Relaxed structures: amorphous SiO2/HfO2 with an oxide layer of 75% W and 25% Mg

Each slab has the added oxide between SiO2 below and HfO2 above. Learned potentials melted, quenched and relaxed it. DFT then relaxed only its middle, for up to 12 steps.

A slab (Hf24Mg2O116Si24W6), relaxed in r2SCAN:
172
Lattice="10.5 0 0 0 10.5 0 0 0 30" pbc="T T F"
O 9.397 2.346 5.195
O 0.727 4.237 5.229
O 8.346 4.826 5.202
Si 9.644 3.925 5.597
O 1.41 1.772 5.665
O 10.32 10.194 5.686
O 6.551 6.678 5.809
O 3.377 3.662 5.872
Si 10.37 1.303 5.981
Si 1.814 3.294 6.075
O 2.364 9.515 6.19
Si 7.235 5.285 6.319
O 4.699 8.564 6.414
O 6.019 4.172 6.464
Si 0.819 9.331 6.641
O 4.219 6.012 6.734
Si 5.361 7.169 6.801
Si 4.443 4.417 6.856
O 0.429 7.787 6.969
O 9.6 4.135 7.184
Si 3.451 9.07 7.318
O 9.992 1.498 7.563
O 1.483 3.366 7.673
O 7.773 5.666 7.828
O 0.869 9.965 8.141
O 2.749 7.837 8.156
Si 0.24 4.218 8.302
Si 1.226 7.245 8.318
O 5.928 7.349 8.328
O 4.053 10.207 8.321
O 4.112 3.984 8.381
O 0.948 5.666 8.414
O 8.206 8.193 8.693
Si 10.428 0.563 8.816
Si 7.352 6.819 8.823
O 8.994 0.099 9.329
Si 4.914 0.224 9.613
O 4.953 1.842 9.557
O 6.434 10.065 9.642
Si 7.93 9.477 9.66
Si 4.188 3.25 9.844
O 0.066 3.663 9.771
O 0.405 7.757 9.753
O 0.832 1.211 9.963
O 7.459 6.063 10.217
O 2.666 3.06 10.428
Si 1.101 2.681 10.593
O 5.035 4.07 10.976
Si 9.914 7.824 11.047
O 4.173 10.305 10.958
O 8.511 8.786 11.053
O 8.685 3.851 11.519
Si 8.188 5.377 11.505
O 9.48 6.391 11.667
O 8.818 1.17 12.045
O 4.663 6.454 11.951
O 0.507 2.744 12.09
O 0.072 8.765 12.244
Si 9.377 2.616 12.35
Si 5.364 5.015 12.272
O 6.944 5.338 12.525
O 2.36 7.555 12.474
Si 3.915 10.359 12.566
O 2.263 10.206 12.682
Mg 8.86 9.924 12.857
Si 3.911 7.421 12.985
Si 1.523 8.831 12.964
O 4.524 8.909 13.081
O 4.428 1.08 13.375
O 4.853 4.481 13.71
O 8.109 8.306 13.905
O 9.13 2.95 13.966
O 3.873 6.808 14.477
O 6.796 1.544 14.58
O 1.244 8.698 14.571
O 9.317 0.367 14.651
O 9.189 6.055 15.045
O 6.424 6.348 15.019
Mg 4.805 1.776 15.104
W 8.381 1.751 15.207
W 7.793 7.411 15.393
W 4.619 5.382 15.498
O 2.923 2.089 15.874
O 2.847 4.92 15.933
O 4.973 3.677 16.129
O 0.482 4.28 16.053
O 9.408 8.581 16.234
W 0.65 8.662 16.296
O 6.822 8.843 16.259
O 8.423 3.364 16.394
W 9.444 4.864 16.52
O 5.232 0.582 16.804
O 7.92 0.788 16.924
W 2.87 3.374 17.035
O 4.838 6.26 17.041
Si 6.606 10.258 17.008
O 8.175 6.394 17.126
O 1.164 7.152 17.066
O 1.169 10.116 17.14
O 1.518 2.753 18.033
O 9.835 4.951 18.373
O 3.968 2.808 18.46
O 2.905 5.053 18.651
O 6.567 10.104 18.657
O 9.799 2.199 18.936
O 6.414 5.017 18.944
O 9.806 10.189 18.884
O 2.949 0.225 19.013
Hf 0.984 0.858 19.033
Hf 4.824 0.987 19.035
O 6.549 2.174 19.019
O 6.427 7.503 18.972
O 2.992 7.641 18.997
O 9.942 7.393 19.086
Hf 4.72 6.257 19.152
Hf 8.093 6.271 19.185
Hf 1.296 6.421 19.152
Hf 8.22 0.984 19.282
Hf 2.967 3.626 20.307
Hf 6.429 3.631 20.395
Hf 9.977 3.592 20.374
O 1.139 4.798 20.427
Hf 2.98 9.045 20.439
O 8.315 4.741 20.536
Hf 6.446 8.825 20.461
Hf 9.893 8.861 20.45
O 4.814 10.053 20.526
O 4.591 4.79 20.623
O 1.138 10 20.578
O 1.283 2.225 20.729
O 8.119 10.035 20.715
O 4.623 2.23 20.8
O 8.225 2.255 20.913
O 1.255 7.519 20.876
O 4.715 7.522 20.884
O 8.156 7.494 20.891
O 2.953 3.397 22.515
O 6.453 3.399 22.516
O 9.947 3.401 22.517
O 2.952 8.649 22.527
O 6.454 8.651 22.529
O 9.946 8.653 22.529
O 2.954 0.871 22.713
O 6.456 0.871 22.716
O 9.954 0.873 22.716
O 2.955 6.124 22.719
O 6.457 6.124 22.721
O 9.955 6.126 22.723
Hf 1.204 1.987 22.998
Hf 4.706 1.986 22.998
Hf 8.204 1.989 23.001
Hf 1.205 7.239 23.012
Hf 4.707 7.238 23.012
Hf 8.205 7.242 23.016
Hf 2.955 4.649 24.101
Hf 6.456 4.648 24.104
Hf 9.955 4.65 24.104
Hf 2.955 9.904 24.108
Hf 6.455 9.904 24.11
Hf 9.954 9.906 24.111
O 1.206 0.551 24.529
O 4.704 0.551 24.53
O 8.205 0.553 24.532
O 1.204 3.356 24.469
O 4.705 3.355 24.47
O 8.203 3.356 24.476
O 1.208 5.796 24.535
O 4.705 5.795 24.534
O 8.207 5.797 24.536
O 1.202 8.61 24.483
O 4.704 8.609 24.484
O 8.202 8.61 24.491

A slab (Hf24Mg2O116Si24W6), relaxed in r2SCAN:
172
Lattice="10.5 0 0 0 10.5 0 0 0 30" pbc="T T F"
O 9.19 0.723 5.201
O 6.332 1.3 5.181
O 3.861 0.31 5.344
O 1.359 10.039 5.427
O 3.289 8.157 5.608
O 3.444 5.372 5.76
Si 7.74 1.018 5.955
Si 4.929 1.329 6.034
Si 2.856 9.693 5.99
Si 10.483 0.13 6.072
O 4.402 2.863 6.114
Si 3.821 6.833 6.387
O 5.456 6.79 6.404
Si 3.469 4.04 6.71
O 7.414 4.981 6.674
O 7.447 10.14 6.737
O 1.947 3.514 6.76
O 8.003 7.577 6.77
O 0.426 1.409 6.943
O 7.867 2.301 6.942
O 9.841 3.925 6.908
O 9.927 9.384 6.946
Si 6.879 6.454 7.098
Si 0.567 2.962 7.334
Si 8.284 3.799 7.369
Si 8.409 9.022 7.375
O 5.157 0.792 7.568
O 3.045 9.826 7.62
O 3.082 6.84 7.865
O 3.98 4.497 8.215
O 5.314 8.679 8.388
Si 4.472 10.071 8.394
O 6.716 6.516 8.718
O 0.556 2.949 8.952
O 8.104 3.951 8.961
O 8.279 9.181 8.967
Si 3.362 5.789 9.082
Si 5.712 7.529 9.484
O 4.124 10.318 9.939
O 2.119 5.365 9.976
O 4.485 6.604 9.981
O 3.013 2.165 10.084
Si 1.422 2.554 10.269
Si 8.61 4.202 10.463
O 9.922 5.095 10.503
Si 7.953 9.105 10.516
O 6.546 8.26 10.705
Si 3.779 1.024 10.942
O 0.767 1.183 10.87
O 7.912 0.13 11.091
O 8.755 2.738 11.16
Si 0.911 5.259 11.232
O 9.114 8.276 11.225
O 1.32 3.639 11.433
O 7.492 5.075 11.377
O 0.961 6.937 11.356
O 5.238 1.415 11.545
Si 8.495 1.373 11.964
Si 0.01 8.036 11.99
O 0.845 9.386 12.148
O 2.852 0.562 12.235
Si 1.049 0.472 12.304
O 5.012 5.869 12.59
O 9.774 0.887 12.849
W 6.674 5.807 12.873
Si 5.863 1.086 12.999
O 0.463 5.147 12.999
O 7.341 1.756 13.08
O 6.081 9.977 13.336
O 9.989 7.553 13.46
O 7.152 7.488 13.643
O 1.288 0.764 13.945
O 4.766 1.605 14.044
O 6.824 4.564 14.086
Si 10.326 6.105 14.082
Si 6.987 9.034 14.28
Hf 3.224 0.497 14.629
O 8.429 9.692 14.562
O 3.609 9.107 14.753
O 9.032 5.595 14.912
Hf 10.013 0.3 14.991
Mg 8.37 3.704 15.191
O 0.887 6.512 15.31
O 0.805 9.169 15.293
O 10.044 2.391 15.418
O 6.427 8.622 15.763
O 7.076 2.456 16.006
Mg 8.008 7.056 15.979
O 5.068 6.413 16.13
O 1.977 1.525 16.191
O 4.563 3.374 16.239
O 1.882 4.232 16.164
O 4.539 0.518 16.335
Hf 4.433 8.297 16.354
W 1.012 7.887 16.493
W 0.904 2.865 16.666
W 5.592 1.924 16.841
Hf 3.77 5.125 16.774
O 2.704 6.997 16.856
O 9.729 7.787 16.943
O 9.84 0.127 17.035
O 9.798 4.066 17.208
O 2.43 9.4 17.224
O 7.775 5.857 17.561
O 6.635 0.686 17.881
O 4.586 8.765 18.37
O 4.975 2.479 18.517
O 1.147 2.794 18.504
W 8.788 4.828 18.549
O 0.938 8.132 18.603
Hf 9.652 9.601 18.649
O 3.93 4.993 18.688
O 7.754 8.695 18.808
O 7.796 3.357 18.857
W 2.567 9.556 19.059
O 0.22 5.409 19.199
Hf 6.057 9.842 19.216
O 1.15 0.048 19.331
O 3.807 0.238 19.722
O 8.964 0.525 19.831
Hf 1.063 3.848 20.191
O 8.559 5.66 20.177
O 5.922 6.389 20.187
Hf 7.998 2.036 20.389
Hf 4.538 2.072 20.363
Hf 0.88 7.076 20.372
Hf 7.609 7.403 20.423
O 6.25 0.993 20.523
Hf 4.409 5.315 20.547
O 2.469 8.445 20.601
O 2.26 5.648 20.732
O 9.678 8.244 20.729
O 9.725 3.26 20.839
O 2.874 3.213 20.852
O 5.759 3.644 20.903
O 6.258 8.825 20.959
O 0.871 2.046 22.523
O 4.367 2.047 22.525
O 7.87 2.046 22.524
O 0.872 7.297 22.527
O 4.369 7.296 22.528
O 7.867 7.298 22.528
O 0.868 4.568 22.716
O 4.369 4.568 22.721
O 7.87 4.568 22.719
O 0.869 9.818 22.718
O 4.372 9.82 22.717
O 7.868 9.818 22.721
Hf 9.619 3.45 23.008
Hf 2.618 3.45 23.009
Hf 6.119 3.451 23.009
Hf 2.62 8.701 23.011
Hf 6.118 8.699 23.014
Hf 9.619 8.7 23.013
Hf 0.87 0.785 24.105
Hf 4.37 0.785 24.106
Hf 7.87 0.784 24.107
Hf 0.869 6.034 24.106
Hf 4.368 6.034 24.109
Hf 7.869 6.034 24.107
O 2.618 2.074 24.481
O 6.12 2.068 24.476
O 9.619 2.07 24.477
O 2.616 4.883 24.535
O 6.12 4.879 24.538
O 9.62 4.881 24.536
O 2.619 7.325 24.484
O 6.116 7.319 24.484
O 9.619 7.321 24.481
O 2.62 10.134 24.534
O 6.118 10.128 24.543
O 9.62 10.13 24.539

A slab (Hf24Mg2O116Si24W6), relaxed in r2SCAN:
172
Lattice="10.5 0 0 0 10.5 0 0 0 30" pbc="T T F"
O 3.067 4.83 5.304
O 5.625 4.54 5.424
O 4.667 7.1 5.373
O 2.52 8.545 5.5
O 5.421 1.825 5.685
O 1.335 2.779 5.714
Si 4.436 5.567 5.818
O 0.04 7.7 5.834
O 4.965 9.688 5.817
O 0.708 10.421 5.757
O 9.241 5.176 5.945
Si 4.02 8.399 6.109
O 3.071 0.876 6.206
O 7.597 3.036 6.184
Si 1.106 8.886 6.217
Si 1.522 1.25 6.32
Si 5.995 3.208 6.289
Si 2.011 4.146 6.346
Si 4.64 0.647 6.451
Si 10.241 6.297 6.612
O 1.077 5.396 6.8
Si 8.636 4.002 6.914
O 4.352 5.691 7.439
O 9.753 3.099 7.655
O 2.792 3.655 7.7
O 3.855 8.33 7.739
O 5.402 3.393 7.814
O 1.316 8.785 7.844
O 1.115 1.322 7.865
O 5.012 0.699 8.035
O 9.558 6.74 8.032
O 7.817 4.798 8.07
Si 4.153 4.334 8.298
Si 10.461 2.067 8.673
Si 2.661 8.774 8.761
Si 8.626 5.834 9
O 3.034 10.2 9.383
Si 4.415 0.521 9.546
O 9.589 0.971 9.478
O 7.596 6.85 9.658
O 0.642 3.022 9.789
O 4.179 4.651 9.878
O 1.3 5.529 10.017
O 2.517 7.787 9.999
O 9.308 4.948 10.152
O 5.584 10.221 10.334
O 3.992 1.788 10.489
Si 0.274 4.403 10.518
O 5.303 6.864 10.866
Si 9.462 0.555 11.05
Si 1.825 6.721 10.963
Si 6.889 7.117 11.055
Si 4.395 5.571 11.187
O 7.885 0.566 11.377
O 10.231 9.681 11.413
O 7.242 8.589 11.502
Si 6.644 10.074 11.534
O 0.608 7.301 11.82
O 3.016 6.056 11.857
O 10.088 1.673 12.003
Si 3.62 1.683 12.107
O 0.373 4.162 12.115
O 7.417 6.117 12.22
O 5.218 4.739 12.344
O 3.435 0.042 12.381
O 2.151 2.301 12.464
Si 0.197 8.671 12.614
Si 0.619 2.673 12.693
O 5.954 10.225 12.984
O 4.731 2.281 13.05
O 7.914 3.669 13.182
W 6.702 4.855 13.426
O 9.333 8.416 13.53
Si 4.431 9.953 13.487
O 1.301 9.028 13.68
O 4.393 8.429 14.045
O 0.098 2.628 14.267
O 9.647 5.975 14.463
O 7.029 6.311 14.728
O 4.314 0.396 14.844
O 7.593 1.618 14.774
Mg 5.548 2.085 14.794
O 5.986 4.126 15.038
W 8.931 7.427 15.052
W 9.039 2.453 15.273
O 7.466 8.7 15.391
Hf 5.697 8.004 15.513
Mg 1.482 8.384 15.456
O 8.546 3.98 15.994
O 10.165 8.141 16.232
O 2.407 9.761 16.378
W 3.849 0.221 16.699
O 9.514 1.588 16.74
Hf 6.968 5.174 16.674
O 5.138 1.7 16.815
O 8.414 6.533 16.863
O 5.478 6.583 16.906
O 2.135 7.021 16.891
O 5.021 9.291 16.859
O 2.424 1.686 16.986
O 0.869 3.777 18.01
Hf 9.34 7.805 18.302
O 7.264 2.809 18.437
O 9.417 9.838 18.403
W 1.819 2.416 18.531
O 3.941 0.288 18.602
W 2.095 6.842 18.626
Hf 8.813 1.4 18.707
O 6.782 5.319 18.662
O 3.56 5.596 18.653
O 0.257 6.17 18.715
O 7.058 0.346 18.825
O 3.682 2.876 18.827
O 7.336 7.94 18.755
Hf 5.533 1.777 18.924
O 0.512 1.202 19.014
Hf 5.494 6.993 19.046
O 3.567 7.994 19.15
O 1.135 8.431 19.071
O 9.248 3.168 19.868
Hf 7.428 4.179 20.164
Hf 0.178 4.631 20.166
Hf 7.461 9.406 20.21
Hf 0.218 9.885 20.172
O 1.839 3.236 20.344
Hf 3.763 4.342 20.272
Hf 3.894 9.701 20.299
O 5.583 3.269 20.374
O 9.258 8.362 20.382
O 5.611 8.528 20.43
O 1.98 5.818 20.598
O 2.078 0.088 20.724
O 8.959 0.517 20.672
O 5.33 0.603 20.706
O 8.931 5.555 20.694
O 5.308 5.812 20.686
O 0.233 4.553 22.335
O 3.73 4.551 22.337
O 7.23 4.552 22.335
O 0.232 9.803 22.333
O 3.73 9.801 22.334
O 7.232 9.802 22.332
O 0.233 1.83 22.528
O 3.732 1.829 22.529
O 7.231 1.829 22.527
O 0.233 7.079 22.529
O 3.732 7.078 22.532
O 7.233 7.078 22.527
Hf 1.981 0.716 22.818
Hf 5.481 0.716 22.817
Hf 8.982 0.717 22.817
Hf 1.981 5.965 22.82
Hf 5.482 5.965 22.82
Hf 8.982 5.966 22.819
Hf 0.233 3.301 23.918
Hf 3.732 3.301 23.919
Hf 7.232 3.301 23.918
Hf 0.232 8.553 23.918
Hf 3.733 8.551 23.919
Hf 7.233 8.552 23.916
O 1.983 2.154 24.343
O 5.482 2.155 24.342
O 8.981 2.154 24.341
O 1.979 4.596 24.295
O 5.481 4.597 24.294
O 8.982 4.595 24.291
O 1.982 7.405 24.344
O 5.484 7.406 24.342
O 8.982 7.404 24.343
O 1.98 9.846 24.292
O 5.483 9.847 24.291
O 8.98 9.845 24.289

A slab (Hf24Mg2O116Si24W6), relaxed in r2SCAN:
172
Lattice="10.5 0 0 0 10.5 0 0 0 30" pbc="T T F"
O 4.816 9.271 5.175
O 5.303 1.534 5.301
O 2.946 6.941 5.398
O 7.318 10.379 5.386
O 1.127 8.597 5.489
O 5.71 4.229 5.602
Si 5.718 0.02 5.748
O 1.994 0.681 5.818
O 5.503 6.865 5.883
Si 4.252 7.87 5.891
O 0.053 6.23 5.965
O 3.381 3.003 6.149
O 7.854 5.862 6.101
Si 1.434 7.113 6.084
O 9.991 10.393 6.092
Si 5.011 2.874 6.183
O 0.699 2.908 6.258
Si 1.025 9.971 6.317
Si 8.499 0.38 6.398
O 8.59 2.023 6.375
Si 6.28 5.552 6.389
Si 2.096 2.129 6.574
Si 9.253 5.872 6.933
Si 9.8 2.844 7.105
O 5.594 0.103 7.372
O 3.852 8.416 7.357
O 9.397 4.352 7.472
O 5.571 2.79 7.728
O 1.685 7.072 7.703
O 1.512 9.627 7.847
O 8.112 10.235 7.841
O 6.005 5.307 7.99
O 2.183 1.842 8.179
O 9.069 6.907 8.196
Si 2.499 8.381 8.239
O 10.091 1.973 8.442
Si 6.66 10.375 8.553
Si 5.738 3.947 8.866
Si 1 2.026 9.275
O 6.353 8.905 9.286
O 7.132 3.795 9.712
O 6.568 0.853 9.841
Si 9.343 6.834 9.775
O 2.641 8.397 9.826
O 1.242 3.479 9.934
O 4.57 4.213 9.998
O 9.928 5.365 10.081
O 5.154 6.7 10.234
O 0.009 7.866 10.269
O 7.905 7.1 10.446
Si 6.402 7.748 10.411
O 0.923 0.916 10.453
O 1.919 6.012 10.458
Si 0.829 4.829 10.683
Si 1.561 7.576 10.717
O 8.858 0.812 11.002
Si 4.876 5.38 11.131
Si 7.277 1.02 11.31
Si 7.274 3.879 11.34
Si 10.332 0.782 11.654
O 6.786 2.444 11.858
O 6.255 4.998 11.895
O 8.719 4.133 11.958
O 6.163 8.127 11.964
O 1.773 7.987 12.239
O 0.746 4.617 12.276
O 3.87 5.5 12.447
O 0.066 9.961 12.54
O 6.949 0.12 12.595
O 10.436 2.088 12.604
Si 1.12 9.004 13.327
W 9.95 3.712 13.375
Hf 6.789 8.962 13.551
O 2.306 9.797 14.038
O 9.536 5.555 14.158
W 3.806 5.724 14.328
O 8.545 2.994 14.357
O 0.335 8.019 14.368
O 8.294 8.054 14.445
O 0.681 3.537 14.684
O 3.019 7.228 14.767
O 5.385 8.681 14.836
O 5.368 5.884 15.084
O 2.925 4.514 15.255
W 9.56 6.978 15.283
Hf 3.462 9.193 15.549
O 4.343 0.562 15.743
O 9.989 0.783 15.811
Hf 8.627 1.998 16.078
O 0.571 5.735 16.224
Mg 6.007 7.446 16.336
O 2.094 2.141 16.444
O 8.134 6.392 16.39
O 7.231 0.571 16.478
W 1.144 4.061 16.537
W 3.795 1.766 16.947
O 10.096 7.892 16.94
O 1.954 9.392 16.859
O 4.824 3.126 16.972
O 10.172 3.233 17.038
Mg 0.827 0.525 17.092
O 4.404 8.336 17.27
O 7.208 8.586 17.515
O 7.662 3.153 17.601
Si 7.379 10.191 17.816
O 2.079 4.212 18.047
Hf 8.606 7.252 18.226
Hf 1.453 8.014 18.38
O 3.683 0.915 18.537
O 8.782 10.473 18.57
O 6.131 0.025 18.855
O 6.507 5.336 18.876
O 9.106 5.269 18.889
O 2.479 6.51 18.919
O 0.769 1.057 18.981
Hf 4.423 9.239 19.048
W 7.698 3.885 19.194
O 10.315 7.611 19.487
O 2.48 9.284 19.526
O 8.983 2.751 19.976
O 6.32 2.896 20.008
Hf 2.568 4.803 20.095
O 7.888 7.353 20.14
Hf 9.63 0.858 20.226
O 5.149 7.913 20.179
O 2.624 2.826 20.295
Hf 2.347 0.897 20.368
Hf 6.074 6.292 20.636
Hf 6.119 1.068 20.681
Hf 9.566 6.159 20.724
O 4.343 0.123 20.948
O 0.807 5.148 21.039
O 4.345 5.178 21.003
O 7.809 0.163 21.088
O 7.829 5.011 21.136
O 0.702 0.033 21.199
O 6.051 1.149 22.753
O 9.556 1.147 22.757
O 2.556 1.152 22.751
O 2.558 6.402 22.759
O 6.053 6.398 22.762
O 9.553 6.398 22.762
O 9.553 9.122 22.948
O 2.55 3.875 22.954
O 6.052 3.874 22.953
O 9.556 3.871 22.952
O 2.552 9.126 22.956
O 6.054 9.121 22.952
Hf 0.803 4.987 23.246
Hf 4.302 4.988 23.247
Hf 7.805 4.988 23.244
Hf 0.802 10.238 23.238
Hf 4.304 10.236 23.239
Hf 7.803 10.237 23.238
Hf 2.553 2.399 24.338
Hf 6.051 2.401 24.337
Hf 9.554 2.401 24.339
Hf 6.054 7.65 24.343
Hf 2.553 7.652 24.343
Hf 9.554 7.654 24.341
O 0.811 1.106 24.711
O 4.305 1.106 24.711
O 7.796 1.109 24.709
O 0.809 6.358 24.715
O 4.303 6.355 24.721
O 7.805 6.358 24.717
O 0.801 3.546 24.771
O 4.299 3.546 24.767
O 7.805 3.548 24.764
O 0.799 8.799 24.765
O 4.304 8.796 24.765
O 7.804 8.799 24.765

A slab (Hf24Mg2O116Si24W6), relaxed in r2SCAN:
172
Lattice="10.5 0 0 0 10.5 0 0 0 30" pbc="T T F"
O 3.835 1.949 5.21
O 5.42 7.312 5.209
O 4.566 9.791 5.292
O 7.179 9.641 5.37
O 4.214 4.76 5.457
O 2.009 0.063 5.643
O 2.869 7.014 5.748
O 0.617 8.298 5.7
O 9.753 10.49 5.702
O 0.619 5.64 5.836
Si 5.799 8.831 5.775
Si 3.579 0.453 5.853
Si 4.319 6.324 5.952
O 7.817 1.751 6.059
Si 3.627 3.347 6.056
Si 8.202 0.136 6.182
O 2.006 3.444 6.234
Si 0.658 9.84 6.198
O 9.778 3.491 6.344
Si 1.352 7.005 6.296
Si 0.667 4.243 6.666
Si 8.435 2.931 7.044
O 3.978 0.544 7.431
O 5.976 8.555 7.368
O 4.425 3.103 7.452
O 7.401 4.099 7.567
O 4.625 6.351 7.555
O 0.725 9.852 7.807
O 8.092 10.269 7.777
O 1.272 7.04 7.93
Si 4.677 1.736 8.29
O 0.771 4.534 8.265
O 8.822 2.155 8.411
Si 5.634 7.336 8.381
O 6.238 1.427 8.614
Si 7.788 0.97 8.825
O 6.863 6.361 8.831
Si 7.086 4.764 9.018
Si 1.223 5.87 9.057
Si 0.988 9.888 9.411
O 4.907 8.067 9.622
O 3.827 1.759 9.654
O 2.568 9.527 9.683
O 5.8 4.104 9.789
O 2.671 5.756 9.796
O 8.348 4.522 9.995
O 0.351 0.736 10.129
O 0.122 6.105 10.206
O 8.217 0.499 10.275
O 0.259 8.747 10.328
Si 3.814 8.864 10.512
Si 9.562 0.973 11.185
Si 4.047 1.263 11.17
O 4.519 10.177 11.217
Si 5.487 3.946 11.393
Si 3.069 6.014 11.363
Si 8.433 3.986 11.525
O 3.314 7.655 11.543
O 8.855 2.433 11.568
O 4.339 5.067 11.75
O 5.032 2.418 11.781
Si 0.159 5.97 11.817
O 2.64 1.305 11.934
Si 0.005 8.901 11.92
O 6.923 4.184 12.148
O 9.311 9.992 12.136
O 1.712 5.641 12.207
O 9.56 4.885 12.286
O 10.287 7.416 12.494
O 0.125 1.35 12.7
O 1.331 9.543 12.764
Si 1.587 0.734 12.995
Mg 9.132 0.581 13.93
Mg 2.178 8.222 14.25
O 3.073 6.506 14.437
O 2.116 0.946 14.479
O 2.735 3.715 14.838
O 8.702 9.439 14.867
O 3.532 9.227 15.204
O 0.561 7.968 15.311
O 9.164 1.792 15.404
W 2.987 5.284 15.722
Hf 2.823 2.007 16.012
O 5.045 2.342 16.006
W 9.757 8.817 16.15
O 4.884 5.203 16.269
O 1.547 5.634 16.557
O 5.863 9.126 16.61
O 1.077 2.137 16.83
O 0.052 10.265 16.79
W 4.182 9.177 16.857
W 9.786 1.807 17.075
W 5.276 3.638 17.198
O 3.441 0.445 17.352
O 3.261 3.725 17.413
O 3.479 7.557 17.36
O 8.879 7.823 17.369
O 9.373 3.435 17.635
O 6.967 3.92 17.583
O 8.359 0.707 17.777
O 4.985 2.796 18.901
O 4.462 9.232 19.047
O 10.209 1.413 19.07
O 4.45 5.688 19.196
O 9.637 5.849 19.17
Hf 8.348 4.27 19.253
O 7.141 5.96 19.257
O 1.941 9.182 19.286
O 7.257 9.442 19.339
O 2.258 2.216 19.441
O 1.942 5.729 19.352
O 9.648 9.369 19.366
Hf 3.104 0.362 19.479
Hf 3.2 7.408 19.471
Hf 8.5 7.547 19.46
Hf 3.191 4.068 19.598
W 8.508 0.429 19.684
O 7.69 2.207 19.655
O 9.906 3.837 20.602
O 4.675 0.657 20.714
Hf 0.627 2.213 20.749
Hf 0.481 5.703 20.725
Hf 5.783 9.278 20.727
Hf 5.926 2.365 20.766
Hf 5.78 5.803 20.757
Hf 0.568 9.189 20.805
O 4.61 7.555 20.941
O 9.879 7.489 20.989
O 4.611 3.969 21.083
O 7.153 4.138 21.127
O 1.862 0.422 21.203
O 7.144 0.469 21.225
O 9.709 0.551 21.183
O 1.851 3.999 21.24
O 1.891 7.505 21.206
O 7.138 7.601 21.184
O 0.739 2.262 22.884
O 5.984 2.278 22.883
O 0.743 5.765 22.885
O 5.988 5.768 22.883
O 0.736 9.271 22.878
O 5.986 9.266 22.875
O 3.263 2.272 23.082
O 8.513 2.272 23.077
O 3.266 5.769 23.078
O 8.518 5.766 23.072
O 3.263 9.271 23.07
O 8.51 9.267 23.082
Hf 2.148 0.52 23.364
Hf 7.4 0.52 23.364
Hf 2.15 4.02 23.37
Hf 7.397 4.021 23.367
Hf 2.15 7.521 23.362
Hf 7.399 7.515 23.364
Hf 4.734 2.272 24.468
Hf 9.984 2.267 24.466
Hf 4.735 5.771 24.468
Hf 9.983 5.766 24.465
Hf 4.734 9.27 24.459
Hf 9.986 9.267 24.463
O 0.777 0.515 24.838
O 6.026 0.522 24.831
O 0.777 4.016 24.84
O 6.028 4.023 24.842
O 0.777 7.522 24.832
O 6.028 7.521 24.835
O 3.587 0.518 24.89
O 8.837 0.521 24.891
O 3.586 4.023 24.899
O 8.836 4.02 24.894
O 3.587 7.524 24.889
O 8.837 7.513 24.891
